Relaxed surfaces of Ir3Bi2S2 (R-3m)

Miller indices refer to the conventional cell with roughly a = 5.9 Å, c = 13.6 Å. A slab's termination, or an adsorbate's site, needn't be the most stable one. Unless it was free, the lattice is the bulk crystal's, which may come from another functional.

A (0001) slab (12 Bi, 18 Ir and 12 S atoms), relaxed in r2SCAN:
42
Lattice="5.9162 0 0 0 10.2471 0 0 0 28.2074" pbc="T T F"
Bi 0 0.023 7.375
S 0 3.599 7.916
S 2.958 8.313 7.879
Ir 0 1.789 9.408
Ir 1.529 9.335 9.415
Ir 4.388 9.335 9.415
Bi 0 6.751 9.611
Bi 2.958 1.803 9.704
Ir 1.444 4.249 9.668
Ir 4.472 4.249 9.668
Ir 2.958 6.814 9.679
S 0 0.001 10.98
S 2.958 5.087 11.174
Bi 0 3.398 11.837
Bi 2.958 8.547 11.796
S 0 6.811 12.504
S 2.958 1.734 12.579
Ir 1.483 7.701 14.013
Ir 4.433 7.701 14.013
Bi 0 0 14.104
Ir 2.958 0 14.104
Ir 0 5.124 14.104
Bi 2.958 5.124 14.104
Ir 1.483 2.546 14.195
Ir 4.433 2.546 14.195
S 2.958 8.513 15.629
S 0 3.436 15.704
Bi 2.958 1.7 16.412
Bi 0 6.849 16.371
S 2.958 5.16 17.033
S 0 10.246 17.228
Ir 2.958 3.433 18.528
Ir 1.444 5.998 18.54
Ir 4.472 5.998 18.54
Bi 2.958 8.444 18.503
Bi 0 3.496 18.596
Ir 1.529 0.912 18.792
Ir 4.388 0.912 18.792
Ir 0 8.458 18.8
S 2.958 1.934 20.328
S 0 6.648 20.291
Bi 0 10.224 20.832

A (0001) slab (6 Bi, 9 Ir and 6 S atoms), relaxed in r2SCAN with the first 7 atoms held:
21
Lattice="5.9162 0 0 -2.9581 5.1235 0 0 0 27.4979" pbc="T T F"
Bi 0 3.416 11.812
S 2.958 1.708 12.522
Bi 0 0 14.104
Ir 2.958 0 14.104
Ir -1.479 2.562 14.104
Ir 1.479 2.562 14.104
S 0 3.416 15.685
Bi 0 0 7.288
S 0 3.416 7.715
Ir 0 1.758 9.338
Ir -1.435 4.244 9.338
Ir 1.435 4.244 9.338
Bi 2.958 1.708 9.732
S 0 0 10.932
Bi 2.958 1.708 16.483
S 0 0 17.104
Ir 1.486 0.858 18.62
Ir 4.43 0.858 18.62
Ir 2.958 3.407 18.62
Bi 0 3.416 19.353
S 2.958 1.708 20.248
